Relaxed surfaces of Ba3Ga3TaSi2O14 (P321)

Miller indices refer to the conventional cell with roughly a = 8.6 Å, c = 5.2 Å. A slab's termination, or an adsorbate's site, needn't be the most stable one. Unless it was free, the lattice is the bulk crystal's, which may come from another functional.

A (10-10) slab (6 Ba, 6 Ga, 28 O, 4 Si and 2 Ta atoms), relaxed in r2SCAN with the first 20 atoms held:
46
Lattice="5.1953 0 0 0 8.5382 0 0 0 30.9628" pbc="T T F"
O 1.174 2.874 12.578
O 1.174 5.654 12.595
O 3.349 7.571 13.085
O 4.022 4.279 13.389
Ga 2.598 3.176 13.677
O 3.349 1.492 13.994
O 1.102 0 14.249
Si 2.697 0 14.249
Ba 0 6.109 14.972
O 1.846 3.745 15.294
O 3.349 8.014 15.669
Ba 0 1.84 15.991
Si 2.499 4.269 16.714
O 4.093 4.269 16.714
O 1.846 5.761 16.969
Ga 2.598 7.446 17.286
O 1.174 0.01 17.573
O 1.846 3.302 17.878
O 4.022 1.385 18.368
O 4.022 7.143 18.384
O 1.948 7.788 7.991
Ba 5.086 6.533 8.555
Si 2.38 8.475 9.366
O 1.708 1.409 9.712
O 3.953 8.449 9.65
O 1.087 4.276 10.187
O 1.616 7.536 10.547
Ga 2.178 2.882 10.604
O 3.965 5.744 10.966
O 3.908 2.944 11.082
Ta 5.078 4.421 11.739
Ba 5.101 0.61 11.798
Ga 2.52 6.546 11.77
Ta 0.118 0.152 19.224
Ga 2.675 2.277 19.193
Ba 0.094 4.879 19.165
O 1.287 7.213 19.881
O 1.23 1.475 19.997
O 3.58 3.267 20.416
Ga 3.018 7.151 20.359
O 4.108 0.007 20.776
O 1.242 4.18 21.313
O 3.487 5.678 21.251
Si 2.815 4.206 21.597
Ba 0.109 2.264 22.408
O 3.247 3.519 22.971

A (11-21) slab (12 Ba, 12 Ga, 56 O, 8 Si and 4 Ta atoms), relaxed in r2SCAN with the first 36 atoms held:
92
Lattice="9.9946 0 0 -0.9464 9.9497 0 0 0 29.0314" pbc="T T F"
Si 7.749 1.195 12.211
O 2.127 3.52 12.322
Ba 8.546 4.659 12.375
O 8.734 7.67 12.418
Ba 3.829 8.948 12.375
O 6.814 2.276 13.03
Ga 4.984 2.668 12.992
Ga 2.184 5.215 12.992
O 3.608 6.353 13.044
O 1.181 8.626 13.097
Ba 1.128 1.241 13.343
O 8.537 0.33 13.372
O 6.003 7.806 13.472
O 4.108 1.234 13.817
Ta 5.401 5.939 13.797
Ga 7.685 8.451 13.758
O 4.783 4.079 14.13
O 9.621 3.253 14.497
O 7.203 5.535 14.535
O 1.621 5.066 14.771
O 8.683 8.343 15.28
Si 3.999 0.734 15.383
O 3.54 9.11 15.374
Si 0.455 4.164 15.509
O 4.828 6.489 15.62
O 2.386 0.69 15.716
Ba 7.476 1.968 15.674
Ba 1.252 7.629 15.674
O -0.48 5.246 16.329
Ga 7.685 5.638 16.29
Ga 4.885 8.184 16.29
O 6.308 9.323 16.343
O 4.828 1.646 16.396
Ba 3.829 4.21 16.641
O 1.243 3.3 16.671
O 9.65 0.826 16.77
O 3.147 7.183 8.016
O 5.23 9.056 8.334
O 3.28 2.226 8.828
O 8.187 2.98 8.894
Si 3.984 8.189 8.898
Ba 5.644 1.502 8.988
Ba 1.29 5.948 9.033
Si 7.606 4.44 9.115
O 0.292 0.419 9.196
O 6.038 4.571 9.183
O 8.484 5.687 9.437
O 2.912 9.296 9.637
Ga 9.755 2.081 9.753
O 0.931 3.444 9.801
Ba 7.357 8.399 9.766
Ga 1.085 9.819 9.839
O 3.296 4.852 10.238
O 4.764 7.37 10.187
Ta 2.79 2.942 10.442
Ga 4.936 5.552 10.448
O 0.455 8.163 10.499
O 2.182 1.15 11.114
O 6.951 0.27 11.184
O 4.609 2.604 11.235
O 8.934 2.067 11.464
O 5.998 5.408 11.974
O 0.806 6.133 12.119
Si 0.346 7.71 12.071
Ga 1.352 1.49 16.986
O 6.731 4.25 17.114
Ta 8.113 8.786 17.087
O 7.493 7.019 17.482
O -0.104 8.543 17.839
O 4.432 7.933 18.117
O 2.561 1.439 18.38
O 2.764 5.753 18.465
O 7.238 2.222 18.634
Si 6.682 3.792 18.697
Ga 8.845 1.298 18.848
Ba 5.085 0.611 18.871
O 7.417 9.509 18.882
O 5.066 3.699 19.094
Si 3.4 7.135 19.103
Ba 0.151 4.931 19.154
O 0.12 2.348 19.469
O 2.297 8.219 19.528
O 7.523 4.731 19.65
Ga 0.438 8.437 19.694
Ga 3.705 4.664 19.912
Ta 2.054 1.704 20.167
Ba 7.03 7.159 20.203
O 4.261 6.4 20.334
O -0.502 7.064 20.325
O 1.128 0.094 20.545
O 2.289 3.703 20.459
O 3.68 1.309 20.836

A (11-20) slab (9 Ba, 9 Ga, 42 O, 6 Si and 3 Ta atoms), relaxed in r2SCAN with the first 26 atoms held:
69
Lattice="5.1953 0 0 0 14.7885 0 0 0 28.2624" pbc="T T F"
Ga 2.598 0 11.824
Ba 0 3.188 12.169
Ba 0 11.601 12.169
O 1.846 5.185 12.518
O 3.349 9.604 12.518
O 1.174 0.811 12.624
O 4.022 13.978 12.624
Ba 0 7.394 13.421
Ta 0 0 14.009
O 4.022 1.605 14
Si 2.499 4.93 14.009
O 4.093 4.93 14.009
O 1.102 9.859 14.009
Si 2.697 9.859 14.009
O 1.174 13.183 14
O 1.846 3.51 14.534
O 3.349 11.279 14.534
O 1.846 6.094 14.977
O 3.349 8.695 14.977
Ga 2.598 1.892 15.102
Ga 2.598 12.896 15.102
O 1.174 0.794 15.404
O 4.022 13.994 15.404
Ga 2.598 7.394 16.093
Ba 0 4.207 16.438
Ba 0 10.582 16.438
Ba 0.022 4.125 8.13
Ba 5.174 10.664 8.13
O 3.527 2.14 8.285
O 4.197 6.412 8.323
O 0.999 8.376 8.323
O 1.669 12.649 8.285
Ba 0 0 9.148
Ta 0 7.394 9.573
O 1.197 2.363 9.706
Si 2.809 2.414 9.705
Si 2.386 12.375 9.705
O 3.998 12.425 9.706
O 1.168 5.746 9.76
O 4.027 9.043 9.76
O 3.369 3.88 10.268
O 1.826 10.908 10.268
O 3.424 1.284 10.759
Ga 2.615 5.547 10.825
Ga 2.58 9.241 10.825
O 1.772 13.504 10.759
O 3.998 6.661 11.138
O 1.198 8.127 11.138
O 3.433 2.117 16.763
O 1.762 12.672 16.763
O 3.799 6.467 17.163
O 1.396 8.321 17.163
Ba 0 0 17.579
O 1.139 2.368 18.127
O 4.057 12.42 18.127
Si 2.71 2.464 18.207
Si 2.486 12.324 18.207
O 1.102 5.838 18.295
O 4.093 8.951 18.295
O 3.357 3.896 18.617
O 1.839 10.893 18.617
Ga 2.858 5.615 18.665
Ga 2.337 9.173 18.665
Ta 0 7.394 18.751
O 3.371 1.31 19.249
O 1.824 13.479 19.249
O 3.933 6.557 19.83
O 1.263 8.231 19.83
Ga 2.598 0 20.172

A (02-21) slab (12 Ba, 12 Ga, 56 O, 8 Si and 4 Ta atoms), relaxed in r2SCAN with the first 37 atoms held:
92
Lattice="8.5382 0 0 -4.2691 12.7531 0 0 0 27.7122" pbc="T T F"
Ba 1.84 2.385 12.003
Si 4.269 12.092 11.974
O 5.761 4.456 12.277
O -1.395 7.049 12.385
O 1.385 7.039 12.399
Ta 0 8.466 12.418
Ba 4.857 8.466 12.418
O 1.385 9.892 12.438
Ga -1.093 11.68 12.383
Ga -1.093 5.252 12.454
O -1.395 9.883 12.452
O -2.777 12.475 12.56
Ba 6.109 1.794 12.833
Si 4.269 4.84 12.863
O 3.302 11.949 13.3
O 0.01 12.673 13.442
O 3.745 3.485 13.641
O 4.269 6.139 13.788
Ga 2.185 10.582 13.925
O 0 2.273 14.061
O -0.525 4.927 14.208
O 0.01 8.491 14.407
O 3.302 9.216 14.549
Si 0 3.572 14.986
Ba 1.84 6.618 15.016
O -2.777 8.689 15.289
Ga 3.176 3.159 15.395
O -1.395 11.282 15.397
O 1.385 11.272 15.411
Ba -3.681 12.699 15.431
Ta 0 12.699 15.431
O 2.874 1.362 15.464
O 5.654 1.372 15.45
Ga -1.093 9.485 15.466
O 1.492 3.955 15.573
Ba 6.109 6.027 15.846
Si 4.269 9.073 15.875
Ga 1.667 1.458 8.23
O 4.275 6.401 8.322
O 3.881 9.223 8.263
O 0.252 0.328 8.396
O 3.233 0.542 8.448
Si 4.227 7.828 8.986
Ba -2.678 10.776 8.962
O 7.249 2.85 9.121
O 5.791 0.144 9.249
O 1.489 3.01 9.187
Ba 4.707 4.154 9.263
Ga 7.41 1.026 9.409
O -1.435 5.559 9.39
Ta 0.027 4.262 9.589
O 1.253 5.699 9.557
O 5.726 8.196 9.713
Si 4.252 0.477 9.768
Ba 1.934 10.177 9.81
Ga -1.322 7.25 9.984
O 3.24 7.806 10.344
O -0.019 8.414 10.357
O 4.195 1.825 10.628
O -0.546 11.888 10.563
Ga 2.25 6.39 10.934
O 4.261 10.829 10.985
O 8.032 0.711 11.156
O -0.054 4.126 11.429
O 3.321 4.962 11.493
O -1.032 3.464 16.263
O 4.075 4.399 16.352
O 3.882 7.661 16.607
O 4.273 10.406 16.744
O -0.104 6.56 16.848
Ga 6.486 2.046 16.963
O -0.853 9.136 17.261
O 7.618 0.678 17.418
O -0.034 12.665 17.397
O 1.551 8.387 17.783
Si 0.005 7.846 17.853
O 5.023 2.414 17.988
O 1.641 0.572 18.098
Ga 3.318 1.375 18.129
Ba 2.134 10.992 18.246
Ta 4.129 4.324 18.265
Ga 3.145 7.631 18.379
O 5.797 4.974 18.576
O 2.966 5.808 18.64
Si 0.118 0.793 18.767
O 2.858 3.001 18.924
Ba 0.029 4.705 18.937
Ba -2.717 10.25 19.049
O -0.461 7.438 19.321
O -0.165 2.231 19.38
O 3.864 8.907 19.364
O 4.094 12.172 19.556

A (02-21) slab (24 Ba, 24 Ga, 112 O, 16 Si and 8 Ta atoms), relaxed in r2SCAN with the first 74 atoms held:
184
Lattice="13.4486 0 0 5.4206 16.1931 0 0 0 27.8491" pbc="T T F"
Si 12.822 0.21 11.974
Ba 4.387 5.594 12.003
Si 15.532 8.306 11.974
Ba 7.098 13.691 12.003
O 5.107 1.219 12.277
O 7.818 9.316 12.277
Ba 9.196 0.803 12.418
O 11.651 3.643 12.438
O 8.946 4.548 12.399
Ta 10.738 5.409 12.418
Ga 14.133 5.425 12.383
O 9.838 7.182 12.385
Ba 11.907 8.9 12.418
O 14.362 11.739 12.438
O 11.656 12.645 12.399
Ta 13.449 13.506 12.418
Ga 16.843 13.522 12.383
O 12.548 15.278 12.385
O 12.525 6.282 12.452
Ga 8.038 7.465 12.454
O 15.235 14.379 12.452
Ga 10.748 15.562 12.454
O 15.422 6.77 12.56
O 18.133 14.867 12.56
Ba 2.472 1.734 12.833
Ba 5.182 9.83 12.833
Si 5.944 2.512 12.863
Si 8.655 10.609 12.863
O 12.993 1.172 13.3
O 15.703 9.269 13.3
O 14.725 4.064 13.442
O 17.435 12.161 13.442
O 4.826 3.439 13.641
O 7.537 11.536 13.641
O 7.177 2.1 13.788
O 9.887 10.196 13.788
Ga 12.052 2.665 13.925
Ga 14.762 10.762 13.925
O 4.865 7.375 14.061
O 7.576 15.472 14.061
O 7.549 7.03 14.208
O 10.259 15.127 14.208
O 10.759 5.392 14.407
O 13.47 13.488 14.407
O 10.401 2.04 14.549
O 13.112 10.136 14.549
Ba 8.401 4.251 15.016
Si 6.098 6.963 14.986
Ba 11.112 12.347 15.016
Si 8.808 15.059 14.986
O 11.832 7.972 15.289
O 14.542 16.069 15.289
O 12.96 3.205 15.411
Ga 4.698 4.081 15.395
Ta 14.752 4.066 15.431
O 13.852 5.838 15.397
Ba 15.921 7.556 15.431
O 15.67 11.301 15.411
Ga 7.408 12.178 15.395
Ta 17.463 12.162 15.431
O 16.562 13.935 15.397
Ba 18.631 15.653 15.431
O 2.217 2.299 15.45
O 3.09 4.939 15.464
Ga 12.052 6.122 15.466
O 4.927 10.396 15.45
O 5.8 13.035 15.464
Ga 14.762 14.218 15.466
O 5.988 5.427 15.573
O 8.698 13.523 15.573
Ba 6.486 0.39 15.846
Ba 9.196 8.486 15.846
Si 9.958 1.168 15.875
Si 12.669 9.265 15.875
O 12.747 9.367 8.24
O 10.12 1.546 8.263
O 7.339 2.204 8.443
O 15.845 8.6 8.437
O 10.06 10.194 8.358
O 5.02 12.896 8.418
O 5.644 15.835 8.427
O 2.235 4.703 8.532
Ga 6.257 14.174 8.504
Ba 14.075 7.03 8.768
Ba 16.41 15.403 8.921
Si 8.709 1.687 9.03
Ba 4.958 2.901 8.981
Si 11.349 9.536 9.005
O 7.904 13.78 9.025
O 3.06 0.287 9.14
O 8.306 7.76 9.052
O 5.639 8.443 9.172
Ba 7.818 10.388 9.176
O 11.161 15.766 9.215
O 5.454 5.497 9.309
O 0.896 2.509 9.391
Ga 3.847 8.897 9.375
Ga 1.315 0.765 9.456
O 3.764 10.777 9.496
Ba 14.425 10.785 9.518
Ta 6.638 6.845 9.602
O 10.447 13.226 9.644
Ta 9.506 14.864 9.56
O 8.59 0.119 9.715
O 11.054 8.056 9.73
Ba 11.746 3.103 9.782
Si 1.793 3.888 9.811
O 8.151 5.447 9.789
Ga 9.731 6.785 9.753
Si 4.586 12.106 9.843
Ga 12.693 15.119 9.89
O 9.064 2.565 10.411
O 10.767 5.414 10.425
O 11.751 10.527 10.351
O 13.411 13.563 10.383
O 14.115 4.783 10.645
O 17.014 13.181 10.553
O 5.9 11.809 10.716
O 3.013 3.415 10.791
Ga 8.046 4.004 10.914
Ga 10.786 11.961 10.909
O 11.622 0.628 11.004
O 14.275 8.688 11.074
O 0.846 0.192 11.197
O 3.542 8.346 11.193
O 9.355 14.991 11.417
O 6.366 3.422 11.536
O 6.578 6.966 11.486
O 9.077 11.494 11.534
O 6.299 7.949 16.314
O 9.02 16.015 16.31
O 5.457 2.779 16.432
O 8.26 10.89 16.352
O 11.519 10.173 16.65
O 8.778 2.043 16.652
O 11.174 0.768 16.833
O 13.902 8.823 16.78
Ga 2.556 1.25 16.921
Ga 5.274 9.4 16.954
O 9.037 5.921 17.09
O 11.68 14.346 17.111
O 11.733 5.562 17.201
O 14.365 14.014 17.27
O 17.401 12.264 17.435
O 0.914 0.662 17.453
O 1.409 4.012 17.465
O 3.604 8.876 17.462
Ga 2.854 4.934 17.991
Si 12.906 13.796 17.99
Ba 12.56 2.744 18.108
Si 10.304 5.548 18.053
O 2.475 6.645 18.148
O 6.073 10.646 18.056
Ga 5.624 12.666 18.071
O 3.569 1.97 18.237
Ba 15.059 10.685 18.248
Ta 8.117 10.837 18.232
O 5.315 14.526 18.181
Ta 5.285 2.771 18.292
O 12.759 12.246 18.341
Ga 8.77 2.768 18.402
O 10.163 3.904 18.475
O 8.264 9.052 18.524
Ga 11.574 10.794 18.474
O 4.472 4.463 18.629
O 7.083 3.442 18.703
O 9.869 11.524 18.674
O 7.351 12.627 18.712
Ba 9.348 14.399 18.682
O 5.934 0.939 18.813
Ba 7.079 6.634 18.826
Si 3.361 7.927 18.841
Ba 16.268 15.262 18.82
Si 6.043 15.91 18.835
Ba 13.075 7.429 19.122
Ga 7.487 0.265 19.34
O 10.506 6.46 19.33
O 4.801 7.479 19.336
O 8.985 1.2 19.404
O 12.536 9.7 19.439
O 13.051 14.684 19.409
O 12.831 0.49 19.523
O 7.423 15.615 19.533
O 15.691 8.682 19.69
